Relaxed structures from a DFT study of S substituting for Ni at the (101) twin boundary in MnP-type NiSi

They can include metastable forms and reference structures, such as a clean host or a free molecule. Learned potentials proposed many of the starting structures, and made any amorphous part.

A slab (112 Ni and 112 Si atoms), relaxed in r2SCAN with the first 40 atoms held:
224
Lattice="6.6893 7.5588 0 -6.6893 7.5588 0 0 0 38.27" pbc="T T F"
Ni -0.835 4.032 16.086
Ni -0.835 11.591 16.086
Ni 2.51 3.987 16.232
Si -2.513 5.596 16.167
Si 0.843 5.596 16.166
Si 4.176 5.596 16.167
Ni 2.51 11.546 16.232
Si 0.843 13.155 16.166
Ni -5.717 7.916 16.297
Ni -2.641 7.917 16.297
Ni 0.972 7.916 16.297
Ni 4.048 7.916 16.297
Ni -2.233 2.606 17.647
Ni 0.563 2.605 17.648
Ni -2.233 10.165 17.647
Ni 0.563 10.163 17.648
Si -0.835 8.24 17.679
Si 5.854 8.24 17.679
Si -4.179 8.942 17.774
Si 2.51 8.942 17.774
Si -4.178 5.164 18.203
Si 2.511 5.164 18.203
Si -0.835 4.461 18.295
Ni -2.232 6.383 18.331
Ni 0.562 6.382 18.329
Ni 4.457 6.383 18.331
Si -0.835 12.02 18.295
Ni 0.562 13.941 18.329
Ni -2.638 4.144 19.686
Ni 0.971 4.143 19.681
Ni -2.638 11.704 19.686
Ni 0.971 11.702 19.681
Si 0.845 1.825 19.814
Ni -4.18 7.777 19.752
Ni 2.509 7.777 19.752
Si -2.514 9.383 19.81
Si 0.845 9.383 19.814
Si 4.175 9.383 19.81
Ni -0.833 7.823 19.89
Ni 5.856 7.823 19.89
Ni -0.822 3.373 6.494
Ni 2.558 3.539 6.475
Ni -2.527 7.223 6.538
Ni 2.492 10.921 6.497
Ni -0.882 11.092 6.47
Si -4.148 5.612 6.557
Si -0.879 5.629 6.562
Si 2.401 5.789 6.566
Ni -5.72 7.274 6.585
Ni 0.715 7.275 6.582
Si -0.712 13.34 6.564
Si -0.918 8.869 7.043
Si -4.106 8.88 7.051
Si -0.74 1.168 7.186
Si 2.419 8.72 7.199
Si -2.507 3.048 7.851
Si 0.889 3.171 7.874
Si -2.505 10.719 7.903
Si 0.78 10.724 7.875
Si 4.187 6.391 8.257
Si -2.51 6.24 8.545
Si 0.771 6.239 8.574
Si 0.901 13.799 8.578
Ni 2.547 4.773 8.729
Ni -0.871 12.328 8.732
Ni -0.875 4.649 8.755
Ni -5.738 8.535 8.803
Ni -2.503 8.524 8.792
Ni 0.709 8.533 8.803
Ni 4.188 8.521 8.793
Ni 2.546 12.204 8.756
Ni 2.497 6.933 10.128
Ni 5.866 6.931 10.135
Ni -2.509 3.164 10.178
Ni 0.866 3.212 10.174
Ni -4.142 6.908 10.167
Ni -0.874 6.904 10.172
Ni -2.508 10.801 10.189
Ni 0.804 10.769 10.175
Si -0.799 1.618 10.303
Si -4.144 9.184 10.342
Si 2.469 9.181 10.286
Si -0.874 9.176 10.359
Si -0.839 4.69 10.991
Si 2.518 4.745 10.968
Si -0.842 12.299 10.974
Si 2.514 12.255 10.988
Si -5.847 6.637 11.693
Si -2.506 6.609 11.737
Si 0.827 6.638 11.693
Si 4.184 6.661 11.678
Si 0.845 2.18 12.285
Si -2.507 9.747 12.299
Si 0.828 9.738 12.287
Si 4.184 9.712 12.277
Ni 2.496 8.156 12.437
Ni 0.855 4.436 12.544
Ni -4.175 8.155 12.457
Ni -0.84 8.153 12.499
Ni 5.87 8.155 12.479
Ni -2.513 12.007 12.548
Ni 0.834 11.994 12.545
Ni -2.511 4.404 12.558
Ni -0.836 2.783 13.844
Ni 2.508 10.379 13.849
Ni -0.837 10.349 13.854
Ni -4.181 10.386 13.86
Ni -5.855 6.643 13.972
Ni -2.503 6.641 13.989
Ni 0.829 6.643 13.971
Ni 4.185 6.646 13.961
Si -0.832 5.072 14.109
Si -0.837 12.641 14.113
Si -4.182 5.069 14.17
Si 2.511 5.08 14.173
Si -4.181 8.183 14.68
Si 2.509 8.178 14.669
Si -0.834 8.147 14.806
Si 5.855 8.142 14.793
Si 0.831 2.522 15.406
Si -2.507 10.082 15.408
Si 0.838 10.081 15.406
Si 4.183 10.079 15.402
Si -2.505 6.311 20.571
Si 0.836 6.308 20.569
Si 4.185 6.309 20.571
Si 0.832 13.867 20.569
Si -0.833 4.374 21.176
Si -0.833 11.93 21.18
Si 2.508 4.406 21.303
Si 2.508 11.97 21.3
Si -4.183 8.865 21.811
Si 2.511 8.862 21.811
Si -0.837 1.304 21.868
Si -0.831 8.866 21.869
Ni -2.504 2.87 22.006
Ni 0.829 2.87 22.009
Ni -2.503 10.428 22.01
Ni 0.836 10.429 22.009
Ni -4.184 6.615 22.12
Ni -0.832 6.579 22.125
Ni 2.509 6.611 22.123
Ni -0.836 14.135 22.128
Ni -5.853 8.219 23.45
Ni -2.512 8.223 23.434
Ni 0.852 8.22 23.45
Ni 4.177 8.217 23.439
Ni -0.831 4.378 23.485
Ni 2.505 4.377 23.532
Ni -0.828 11.935 23.49
Ni 2.508 11.938 23.527
Si -2.505 5.958 23.664
Si 0.837 5.965 23.686
Si 4.184 5.953 23.677
Si 0.837 13.524 23.686
Si -2.505 2.86 24.27
Si 0.825 2.865 24.28
Si -2.506 10.423 24.277
Si 0.844 10.423 24.28
Si -4.185 8.505 25.009
Si -0.828 8.499 25.004
Si 2.516 8.503 25.026
Si 5.85 8.498 25.021
Si -4.178 5.416 25.635
Si -0.838 5.408 25.621
Si 2.505 5.413 25.645
Si -0.833 12.964 25.632
Ni -0.851 3.151 25.844
Ni 2.503 3.153 25.84
Ni -5.857 6.994 25.825
Ni -2.506 7 25.762
Ni 0.838 6.994 25.825
Ni 4.182 6.987 25.781
Ni -0.831 10.708 25.835
Ni 2.524 10.713 25.849
Ni 4.185 4.734 27.181
Ni -2.504 4.751 27.192
Ni 0.825 4.793 27.178
Ni 0.85 12.352 27.177
Ni -4.195 8.495 27.274
Ni -0.817 8.494 27.273
Ni 2.518 8.488 27.295
Ni 5.847 8.488 27.295
Si 0.818 2.51 27.407
Si -2.507 10.057 27.436
Si 0.856 10.068 27.406
Si 4.182 10.07 27.479
Si 4.183 6.924 28.024
Si -2.505 6.957 27.989
Si -5.831 6.991 28.164
Si 0.817 6.991 28.165
Si 2.494 5.044 28.756
Si -4.177 5.081 28.757
Si -0.836 5.081 28.759
Si -0.817 12.603 28.756
Si -0.865 1.974 29.439
Ni 0.814 3.529 29.413
Si 2.537 9.533 29.442
Si -4.184 9.56 29.38
Si -0.832 9.561 29.377
Ni 0.862 11.088 29.412
Ni -2.508 3.633 29.601
Ni 2.614 7.204 29.616
Ni 5.752 7.205 29.616
Ni -2.507 11.143 29.571
Ni -3.979 7.255 29.652
Ni -1.035 7.256 29.654
Si 4.181 5.575 30.871
Si -2.507 5.901 30.944
Ni -0.46 5.073 30.978
Ni 2.033 5.064 30.984
Ni -0.358 12.623 30.985
Ni 2.136 12.634 30.976
Si -5.832 7.018 31.091
Si 0.817 7.017 31.091
Si -2.505 9.403 31.314
Ni -0.424 1.34 31.533
Ni 4.188 7.614 31.507
Ni -4.657 8.941 31.466
Ni -0.352 8.944 31.462
Ni 2.104 8.894 31.536
Si 4.183 9.865 31.479
Si 0.783 3.232 31.716
Si 0.902 10.791 31.714

A slab (111 Ni, 1 S and 112 Si atoms), relaxed in r2SCAN with the first 40 atoms held:
224
Lattice="6.6893 7.5588 0 -6.6893 7.5588 0 0 0 38.27" pbc="T T F"
Ni -0.835 4.032 16.086
Ni -0.835 11.591 16.086
Ni 2.51 3.987 16.232
Si -2.513 5.596 16.167
Si 0.843 5.596 16.166
Si 4.176 5.596 16.167
Ni 2.51 11.546 16.232
Si 0.843 13.155 16.166
Ni -5.717 7.916 16.297
Ni -2.641 7.917 16.297
Ni 0.972 7.916 16.297
Ni 4.048 7.916 16.297
Ni -2.233 2.606 17.647
Ni 0.563 2.605 17.648
Ni -2.233 10.165 17.647
Ni 0.563 10.163 17.648
Si -0.835 8.24 17.679
Si 5.854 8.24 17.679
Si -4.179 8.942 17.774
Si 2.51 8.942 17.774
Si -4.178 5.164 18.203
Si 2.511 5.164 18.203
Si -0.835 4.461 18.295
Ni -2.232 6.383 18.331
Ni 0.562 6.382 18.329
Ni 4.457 6.383 18.331
Si -0.835 12.02 18.295
Ni 0.562 13.941 18.329
Ni -2.638 4.144 19.686
Ni 0.971 4.143 19.681
Ni -2.638 11.704 19.686
Ni 0.971 11.702 19.681
Si 0.845 1.825 19.814
Ni -4.18 7.777 19.752
Ni 2.509 7.777 19.752
Si -2.514 9.383 19.81
Si 0.845 9.383 19.814
Si 4.175 9.383 19.81
Ni -0.833 7.823 19.89
Ni 5.856 7.823 19.89
S -2.509 10.904 5.047
Ni 2.587 3.493 6.437
Ni -0.913 11.054 6.434
Ni -0.865 3.47 6.491
Si -4.147 5.707 6.537
Si -0.865 5.707 6.54
Ni 2.537 11.028 6.493
Si 2.482 5.745 6.58
Ni -5.82 7.261 6.55
Ni -2.506 7.278 6.56
Ni 0.807 7.262 6.551
Ni 4.178 7.261 6.572
Si -0.811 13.307 6.579
Si -0.833 1.262 7.064
Si -4.204 8.824 7.108
Si -0.81 8.826 7.103
Si 2.502 8.821 7.069
Si -2.508 3.133 7.894
Si 0.839 3.158 7.856
Si 0.833 10.716 7.858
Si -2.506 10.739 7.961
Si 4.182 6.236 8.547
Si -2.506 6.267 8.542
Si 0.813 6.267 8.552
Si 0.86 13.826 8.551
Ni 2.489 4.704 8.743
Ni -0.814 12.263 8.743
Ni 0.82 0.974 8.783
Ni -0.841 4.707 8.753
Ni 0.846 8.533 8.785
Ni 4.184 8.509 8.775
Ni -2.503 8.568 8.764
Ni 2.516 12.267 8.752
Ni -4.166 6.929 10.142
Ni -0.85 6.927 10.149
Ni 2.505 6.906 10.142
Ni 5.856 6.904 10.148
Ni -2.508 3.199 10.178
Ni 0.821 3.206 10.17
Ni -2.508 10.773 10.211
Ni 0.85 10.765 10.171
Si -0.847 1.605 10.319
Si -4.192 9.189 10.303
Si -0.826 9.183 10.319
Si 2.518 9.17 10.306
Si -4.17 4.717 10.983
Si -0.843 4.711 10.988
Si 2.499 4.712 10.988
Si -0.823 12.266 10.992
Si -5.849 6.637 11.7
Si -2.506 6.636 11.713
Si 0.829 6.636 11.701
Si 4.184 6.636 11.703
Si 0.83 2.175 12.278
Si -2.505 9.728 12.298
Si 0.843 9.733 12.279
Si 4.184 9.727 12.287
Ni 2.509 8.147 12.445
Ni -4.183 8.157 12.444
Ni 0.836 4.43 12.549
Ni 5.857 8.146 12.487
Ni -0.831 8.155 12.486
Ni -2.512 11.988 12.549
Ni 0.853 11.989 12.549
Ni -2.513 4.43 12.555
Ni -0.838 2.788 13.849
Ni -0.83 10.345 13.849
Ni -4.186 10.382 13.854
Ni 2.511 10.383 13.855
Ni -5.856 6.642 13.972
Ni -2.504 6.643 13.979
Ni 0.831 6.642 13.972
Ni 4.186 6.639 13.973
Si -0.836 5.079 14.115
Si -0.833 12.635 14.11
Si -4.179 5.074 14.177
Si 2.508 5.073 14.171
Si -4.181 8.182 14.674
Si 2.51 8.179 14.673
Si -0.834 8.145 14.799
Si 5.854 8.143 14.797
Si 0.832 2.521 15.406
Si -2.506 10.081 15.403
Si 0.836 10.08 15.407
Si 4.184 10.079 15.405
Si -2.505 6.312 20.573
Si 0.836 6.308 20.568
Si 4.184 6.31 20.572
Si 0.832 13.867 20.569
Si -0.834 4.374 21.179
Si -0.833 11.931 21.177
Si 2.508 4.408 21.301
Si 2.509 11.969 21.304
Si -4.186 8.864 21.808
Si 2.518 8.863 21.812
Si -0.844 1.306 21.869
Si -0.829 8.866 21.866
Ni -2.504 2.873 22.021
Ni 0.827 2.871 22.002
Ni -2.503 10.427 22
Ni 0.837 10.431 22.002
Ni -4.188 6.613 22.124
Ni -0.829 6.578 22.129
Ni 2.508 6.613 22.123
Ni -0.835 14.136 22.128
Ni -5.863 8.22 23.438
Ni -2.512 8.217 23.426
Ni 0.862 8.222 23.438
Ni -0.825 4.379 23.491
Ni 2.508 4.379 23.529
Ni 4.177 8.224 23.46
Ni -0.833 11.937 23.488
Ni 2.502 11.939 23.534
Si -2.505 5.945 23.658
Si 0.841 5.968 23.697
Si 4.183 5.958 23.67
Si 0.832 13.527 23.698
Si -2.505 2.874 24.295
Si 0.815 2.86 24.268
Si -2.507 10.419 24.26
Si 0.854 10.42 24.269
Si -0.83 0.946 25.038
Si -4.194 8.5 24.982
Si -0.82 8.494 24.978
Si 2.505 8.511 25.042
Si -0.82 5.402 25.644
Si 2.503 5.423 25.639
Si -0.832 12.975 25.626
Si -4.197 5.41 25.659
Ni -2.507 6.989 25.728
Ni 2.488 3.162 25.819
Ni -5.864 6.99 25.838
Ni 0.842 6.991 25.837
Ni 4.181 7 25.774
Ni -0.817 10.718 25.812
Ni -0.833 3.151 25.866
Ni 2.506 10.714 25.87
Ni -2.505 4.718 27.182
Ni 0.868 4.797 27.235
Ni 4.182 4.78 27.192
Ni -4.2 8.461 27.229
Ni -0.813 8.461 27.229
Ni 0.805 12.357 27.235
Ni -0.804 0.947 27.325
Ni 2.479 8.506 27.324
Si -2.507 10.062 27.278
Si 0.867 2.516 27.435
Si 0.806 10.076 27.433
Si 4.182 10.053 27.516
Si -2.506 6.898 27.927
Si 4.182 6.967 28.01
Si -5.863 6.989 28.201
Si 0.846 6.988 28.201
Si -4.192 4.997 28.782
Si -0.822 4.996 28.782
Si 2.593 5.071 28.846
Si -0.919 12.629 28.844
Si -3.849 9.575 29.265
Si -1.165 9.575 29.267
Si -0.731 2.063 29.447
Si 2.404 9.621 29.443
Ni 1.068 3.499 29.479
Ni 0.608 11.059 29.477
Ni -2.509 3.525 29.612
Ni -3.956 7.238 29.584
Ni -1.06 7.239 29.585
Ni 2.742 7.296 29.707
Ni 5.62 7.296 29.707
Ni -0.46 5.107 30.948
Ni 2.131 12.665 30.948
Ni 2.063 5.197 31.054
Si 4.181 5.943 31.096
Si -5.765 7.086 31.056
Si 0.749 7.086 31.054
Si 4.18 9.023 31.13
Ni -0.391 12.758 31.052
Si -2.509 5.983 31.198
Ni -4.673 9.131 31.205
Ni -0.348 9.127 31.21
Si -2.511 8.441 31.325
Ni -0.347 1.359 31.535
Ni 2.017 8.922 31.531
Si 0.701 3.352 31.772
Si 0.962 10.912 31.773

A slab (112 Ni and 112 Si atoms), relaxed in r2SCAN with the first 40 atoms held:
224
Lattice="6.6893 7.5588 0 -6.6893 7.5588 0 0 0 38.27" pbc="T T F"
Ni -0.835 4.032 16.086
Ni -0.835 11.591 16.086
Ni 2.51 3.987 16.232
Si -2.513 5.596 16.167
Si 0.843 5.596 16.166
Si 4.176 5.596 16.167
Ni 2.51 11.546 16.232
Si 0.843 13.155 16.166
Ni -5.717 7.916 16.297
Ni -2.641 7.917 16.297
Ni 0.972 7.916 16.297
Ni 4.048 7.916 16.297
Ni -2.233 2.606 17.647
Ni 0.563 2.605 17.648
Ni -2.233 10.165 17.647
Ni 0.563 10.163 17.648
Si -0.835 8.24 17.679
Si 5.854 8.24 17.679
Si -4.179 8.942 17.774
Si 2.51 8.942 17.774
Si -4.178 5.164 18.203
Si 2.511 5.164 18.203
Si -0.835 4.461 18.295
Ni -2.232 6.383 18.331
Ni 0.562 6.382 18.329
Ni 4.457 6.383 18.331
Si -0.835 12.02 18.295
Ni 0.562 13.941 18.329
Ni -2.638 4.144 19.686
Ni 0.971 4.143 19.681
Ni -2.638 11.704 19.686
Ni 0.971 11.702 19.681
Si 0.845 1.825 19.814
Ni -4.18 7.777 19.752
Ni 2.509 7.777 19.752
Si -2.514 9.383 19.81
Si 0.845 9.383 19.814
Si 4.175 9.383 19.81
Ni -0.833 7.823 19.89
Ni 5.856 7.823 19.89
Ni -2.505 9.579 6.061
Ni -0.858 3.498 6.49
Ni 2.412 3.466 6.476
Ni -5.98 7.231 6.529
Ni -2.499 7.235 6.502
Ni 0.975 7.229 6.53
Ni -0.739 11.036 6.473
Ni 2.531 11.063 6.493
Si 2.544 5.649 6.588
Si -4.217 5.745 6.565
Si -0.786 5.738 6.565
Ni 4.168 7.222 6.566
Si -0.877 13.223 6.593
Si -0.882 1.286 7.045
Si -4.326 8.718 7.008
Si -0.673 8.726 6.987
Si 2.547 8.853 7.045
Si -2.507 3.151 7.895
Si 0.783 3.161 7.91
Si 0.887 10.724 7.91
Si -2.507 10.856 7.872
Si -2.502 6.303 8.526
Si 0.835 6.257 8.549
Si 0.839 13.817 8.547
Si 4.18 6.237 8.581
Ni -2.498 8.578 8.72
Ni 0.81 0.971 8.769
Ni -4.153 4.732 8.762
Ni -0.859 4.727 8.764
Ni 2.483 4.69 8.774
Ni 0.853 8.531 8.769
Ni 4.182 8.517 8.782
Ni -0.809 12.253 8.773
Ni -4.18 6.931 10.137
Ni -0.833 6.928 10.145
Ni -2.509 3.208 10.186
Ni 0.818 3.207 10.189
Ni 2.501 6.91 10.152
Ni 5.859 6.908 10.157
Ni -2.508 10.764 10.164
Ni 0.854 10.769 10.189
Si -0.847 1.609 10.322
Si -4.178 9.189 10.271
Si -0.837 9.185 10.289
Si 2.516 9.174 10.308
Si -4.171 4.726 10.993
Si -0.841 4.718 10.998
Si 2.502 4.71 11.003
Si -0.825 12.265 11.006
Si -5.849 6.637 11.708
Si -2.505 6.648 11.701
Si 0.831 6.635 11.71
Si 4.184 6.634 11.709
Si 0.832 2.171 12.283
Si -2.504 9.731 12.272
Si 0.84 9.731 12.283
Si 4.184 9.734 12.29
Ni -4.179 8.161 12.436
Ni 2.512 8.151 12.448
Ni 5.853 8.149 12.49
Ni -0.833 8.159 12.478
Ni -2.51 11.983 12.547
Ni -2.512 4.436 12.553
Ni 0.836 4.428 12.558
Ni 0.853 11.989 12.557
Ni -0.836 10.346 13.845
Ni -4.18 10.382 13.85
Ni -0.837 2.788 13.851
Ni 2.51 10.384 13.857
Ni -5.857 6.644 13.976
Ni -2.504 6.645 13.973
Ni 0.832 6.644 13.977
Ni 4.185 6.642 13.977
Si -0.837 5.08 14.117
Si -0.835 12.636 14.112
Si -4.178 5.076 14.178
Si 2.51 5.073 14.173
Si -4.179 8.182 14.669
Si 2.51 8.181 14.675
Si -0.836 8.146 14.793
Si 5.854 8.145 14.8
Si 0.835 2.522 15.404
Si -2.506 10.08 15.403
Si 0.833 10.081 15.405
Si 4.184 10.08 15.405
Si -2.505 6.312 20.573
Si 0.836 6.308 20.568
Si 4.184 6.31 20.572
Si 0.832 13.867 20.569
Si -0.834 4.374 21.179
Si -0.833 11.931 21.177
Si 2.508 4.408 21.301
Si 2.509 11.969 21.304
Si -4.185 8.863 21.808
Si 2.518 8.862 21.812
Si -0.844 1.305 21.869
Si -0.829 8.865 21.866
Ni -2.504 2.872 22.021
Ni 0.827 2.871 22.002
Ni -2.503 10.427 22
Ni 0.837 10.43 22.002
Ni -4.188 6.613 22.124
Ni -0.829 6.577 22.129
Ni 2.508 6.612 22.123
Ni -0.835 14.135 22.128
Ni -5.863 8.219 23.438
Ni -2.512 8.215 23.426
Ni 0.861 8.22 23.438
Ni -0.825 4.378 23.491
Ni 2.508 4.377 23.529
Ni 4.177 8.222 23.46
Ni -0.832 11.936 23.488
Ni 2.503 11.938 23.534
Si -2.504 5.943 23.658
Si 0.841 5.967 23.697
Si 4.183 5.957 23.67
Si 0.832 13.525 23.698
Si -2.505 2.872 24.295
Si 0.815 2.859 24.268
Si -2.507 10.417 24.261
Si 0.855 10.418 24.269
Si -0.829 0.943 25.038
Si -4.193 8.498 24.982
Si -0.82 8.492 24.978
Si 2.505 8.508 25.042
Si -0.821 5.4 25.644
Si 2.503 5.422 25.639
Si -0.831 12.973 25.626
Si -4.197 5.408 25.659
Ni -2.507 6.987 25.728
Ni 2.487 3.16 25.819
Ni -5.863 6.988 25.838
Ni 0.842 6.989 25.837
Ni 4.182 6.998 25.775
Ni -0.816 10.716 25.812
Ni -0.832 3.148 25.866
Ni 2.506 10.711 25.871
Ni -2.505 4.715 27.182
Ni 0.867 4.794 27.235
Ni 4.183 4.778 27.191
Ni -4.199 8.458 27.229
Ni -0.814 8.459 27.229
Ni 0.806 12.354 27.236
Ni -0.804 0.944 27.325
Ni 2.48 8.503 27.324
Si -2.507 10.06 27.278
Si 0.867 2.513 27.436
Si 0.807 10.073 27.433
Si 4.183 10.05 27.516
Si -2.506 6.895 27.927
Si 4.183 6.964 28.011
Si -5.861 6.986 28.201
Si 0.846 6.986 28.2
Si -4.191 4.994 28.783
Si -0.823 4.994 28.784
Si 2.592 5.067 28.844
Si -0.917 12.625 28.845
Si -3.849 9.572 29.267
Si -1.165 9.573 29.267
Si -0.732 2.06 29.445
Si 2.406 9.617 29.443
Ni 1.066 3.496 29.48
Ni 0.61 11.055 29.479
Ni -2.509 3.523 29.612
Ni -3.955 7.235 29.584
Ni -1.06 7.237 29.586
Ni 2.742 7.292 29.706
Ni 5.622 7.292 29.706
Ni -0.459 5.103 30.948
Ni 2.133 12.661 30.948
Ni 2.063 5.195 31.053
Si 4.182 5.937 31.092
Si -5.762 7.082 31.056
Si 0.749 7.083 31.056
Si 4.182 9.022 31.132
Ni -0.389 12.754 31.053
Si -2.507 5.978 31.201
Ni -4.669 9.125 31.209
Ni -0.345 9.125 31.209
Si -2.507 8.435 31.327
Ni -0.344 1.356 31.532
Ni 2.019 8.918 31.531
Si 0.706 3.348 31.772
Si 0.966 10.909 31.774

A slab (111 Ni, 1 S and 112 Si atoms), relaxed in r2SCAN with the first 40 atoms held:
224
Lattice="6.6893 7.5588 0 -6.6893 7.5588 0 0 0 38.27" pbc="T T F"
Ni -0.835 4.032 16.086
Ni -0.835 11.591 16.086
Ni 2.51 3.987 16.232
Si -2.513 5.596 16.167
Si 0.843 5.596 16.166
Si 4.176 5.596 16.167
Ni 2.51 11.546 16.232
Si 0.843 13.155 16.166
Ni -5.717 7.916 16.297
Ni -2.641 7.917 16.297
Ni 0.972 7.916 16.297
Ni 4.048 7.916 16.297
Ni -2.233 2.606 17.647
Ni 0.563 2.605 17.648
Ni -2.233 10.165 17.647
Ni 0.563 10.163 17.648
Si -0.835 8.24 17.679
Si 5.854 8.24 17.679
Si -4.179 8.942 17.774
Si 2.51 8.942 17.774
Si -4.178 5.164 18.203
Si 2.511 5.164 18.203
Si -0.835 4.461 18.295
Ni -2.232 6.383 18.331
Ni 0.562 6.382 18.329
Ni 4.457 6.383 18.331
Si -0.835 12.02 18.295
Ni 0.562 13.941 18.329
Ni -2.638 4.144 19.686
Ni 0.971 4.143 19.681
Ni -2.638 11.704 19.686
Ni 0.971 11.702 19.681
Si 0.845 1.825 19.814
Ni -4.18 7.777 19.752
Ni 2.509 7.777 19.752
Si -2.514 9.383 19.81
Si 0.845 9.383 19.814
Si 4.175 9.383 19.81
Ni -0.833 7.823 19.89
Ni 5.856 7.823 19.89
Ni -0.835 3.476 6.473
Ni 2.344 3.452 6.482
Si -4.145 5.61 6.47
Si 2.473 5.621 6.478
Si -0.841 5.741 6.521
Ni -5.707 7.224 6.548
Ni 4.046 7.226 6.55
Ni -2.655 7.267 6.521
Ni 0.972 7.269 6.52
Ni 2.675 11.002 6.48
S -0.838 11.164 6.622
Si -0.832 13.528 6.594
Si -0.832 1.228 7.039
Si -4.217 8.865 7.045
Si -0.84 8.442 7.139
Si 2.545 8.857 7.054
Si -2.427 3.124 7.927
Si 0.757 3.125 7.926
Si -2.697 10.706 7.906
Si 1.026 10.706 7.904
Si -2.5 6.276 8.523
Si 0.827 6.276 8.523
Si 4.136 6.245 8.568
Si 0.887 13.803 8.566
Ni -0.833 12.269 8.697
Ni 0.829 0.94 8.777
Ni -4.139 4.708 8.759
Ni -0.836 4.724 8.772
Ni 2.471 4.711 8.759
Ni 4.194 8.498 8.778
Ni -2.495 8.573 8.756
Ni 0.821 8.572 8.755
Ni -4.159 6.921 10.148
Ni -0.836 6.94 10.136
Ni 2.486 6.921 10.147
Ni 5.855 6.893 10.133
Ni -2.492 3.199 10.195
Ni 0.82 3.2 10.195
Ni -2.516 10.771 10.167
Ni 0.844 10.77 10.166
Si -0.835 1.59 10.323
Si -4.197 9.176 10.309
Si -0.837 9.195 10.331
Si 2.524 9.175 10.307
Si -4.164 4.719 10.994
Si -0.835 4.724 11
Si 2.496 4.72 10.995
Si -0.834 12.263 10.971
Si -5.856 6.632 11.696
Si -2.497 6.639 11.712
Si 0.826 6.639 11.713
Si 4.186 6.634 11.696
Si 0.827 2.17 12.294
Si -2.511 9.731 12.288
Si 0.843 9.731 12.286
Si 4.194 9.727 12.294
Ni -4.184 8.153 12.444
Ni 2.516 8.152 12.443
Ni 5.857 8.144 12.493
Ni -0.834 8.16 12.482
Ni -2.512 11.985 12.538
Ni 0.846 11.984 12.539
Ni -2.508 4.431 12.556
Ni 0.84 4.432 12.556
Ni -0.836 10.346 13.846
Ni -0.836 2.79 13.854
Ni -4.183 10.383 13.853
Ni 2.511 10.383 13.853
Ni -5.86 6.64 13.97
Ni -2.506 6.643 13.977
Ni 0.834 6.644 13.977
Ni 4.189 6.64 13.969
Si -0.835 5.081 14.12
Si -0.835 12.632 14.108
Si -4.183 5.074 14.174
Si 2.513 5.075 14.173
Si -4.181 8.18 14.673
Si 2.511 8.179 14.673
Si -0.835 8.145 14.797
Si 5.854 8.145 14.801
Si 0.834 2.521 15.408
Si -2.506 10.08 15.404
Si 0.834 10.08 15.405
Si 4.183 10.08 15.407
Si -2.505 6.311 20.572
Si 0.833 6.307 20.57
Si 4.184 6.311 20.572
Si 0.834 13.866 20.57
Si -0.834 4.372 21.178
Si -0.834 11.931 21.178
Si 2.508 4.409 21.302
Si 2.508 11.968 21.302
Si -4.18 8.863 21.809
Si 2.509 8.863 21.81
Si -0.835 1.306 21.867
Si -0.835 8.865 21.867
Ni -2.504 2.869 22.009
Ni 0.832 2.871 22.004
Ni -2.504 10.428 22.009
Ni 0.832 10.43 22.004
Ni -4.183 6.613 22.123
Ni -0.834 6.577 22.128
Ni 2.506 6.613 22.123
Ni -0.834 14.136 22.128
Ni -5.846 8.219 23.443
Ni -2.513 8.217 23.439
Ni 0.843 8.219 23.443
Ni 4.177 8.217 23.438
Ni -0.829 4.378 23.49
Ni 2.505 4.378 23.531
Ni -0.828 11.937 23.489
Ni 2.505 11.937 23.531
Si -2.505 5.951 23.669
Si 0.837 5.967 23.692
Si 4.184 5.951 23.668
Si 0.837 13.526 23.692
Si -2.506 2.861 24.275
Si 0.835 2.862 24.274
Si -2.506 10.42 24.275
Si 0.834 10.421 24.274
Si -0.828 0.94 25.005
Si -4.186 8.505 25.011
Si -0.828 8.499 25.005
Si 2.504 8.505 25.01
Si -4.188 5.415 25.646
Si -0.83 5.407 25.632
Si 2.501 5.415 25.645
Si -0.829 12.966 25.632
Ni -0.837 3.152 25.837
Ni 2.509 3.155 25.843
Ni -5.855 6.989 25.838
Ni -2.508 6.995 25.758
Ni 0.834 6.989 25.838
Ni 4.182 6.995 25.757
Ni -0.837 10.711 25.838
Ni 2.509 10.714 25.843
Ni -2.505 4.742 27.178
Ni 4.184 4.742 27.177
Ni 0.837 4.796 27.214
Ni 0.837 12.355 27.214
Ni -4.193 8.474 27.277
Ni -0.821 8.474 27.276
Ni 2.496 8.474 27.276
Ni 5.869 8.474 27.275
Si 0.837 2.51 27.405
Si -2.508 10.058 27.444
Si 0.837 10.069 27.405
Si 4.182 10.058 27.443
Si -2.507 6.925 27.981
Si 4.183 6.925 27.98
Si -5.852 6.982 28.199
Si 0.837 6.982 28.199
Si -4.161 5.04 28.79
Si -0.853 5.04 28.791
Si 2.528 5.04 28.789
Si -0.852 12.599 28.79
Si -0.847 1.984 29.341
Si -4.171 9.542 29.348
Si -0.846 9.543 29.343
Si 2.519 9.542 29.347
Ni 0.837 3.506 29.448
Ni 0.838 11.065 29.448
Ni -2.509 3.544 29.618
Ni -2.509 11.103 29.617
Ni -3.93 7.233 29.693
Ni -1.085 7.234 29.693
Ni 2.76 7.233 29.692
Ni 5.604 7.234 29.693
Ni -0.413 5.071 30.995
Ni 2.089 5.073 30.993
Si -2.507 5.749 30.986
Si 4.183 5.747 30.984
Ni -0.413 12.63 30.994
Ni 2.089 12.632 30.994
Si -5.854 7.019 31.051
Si 0.838 7.019 31.051
Si -2.505 8.934 31.166
Si 4.184 8.934 31.165
Ni -0.34 1.406 31.417
Ni -4.669 8.956 31.427
Ni -0.34 8.962 31.419
Ni 2.02 8.958 31.425
Si 0.846 3.301 31.795
Si 0.841 10.86 31.795
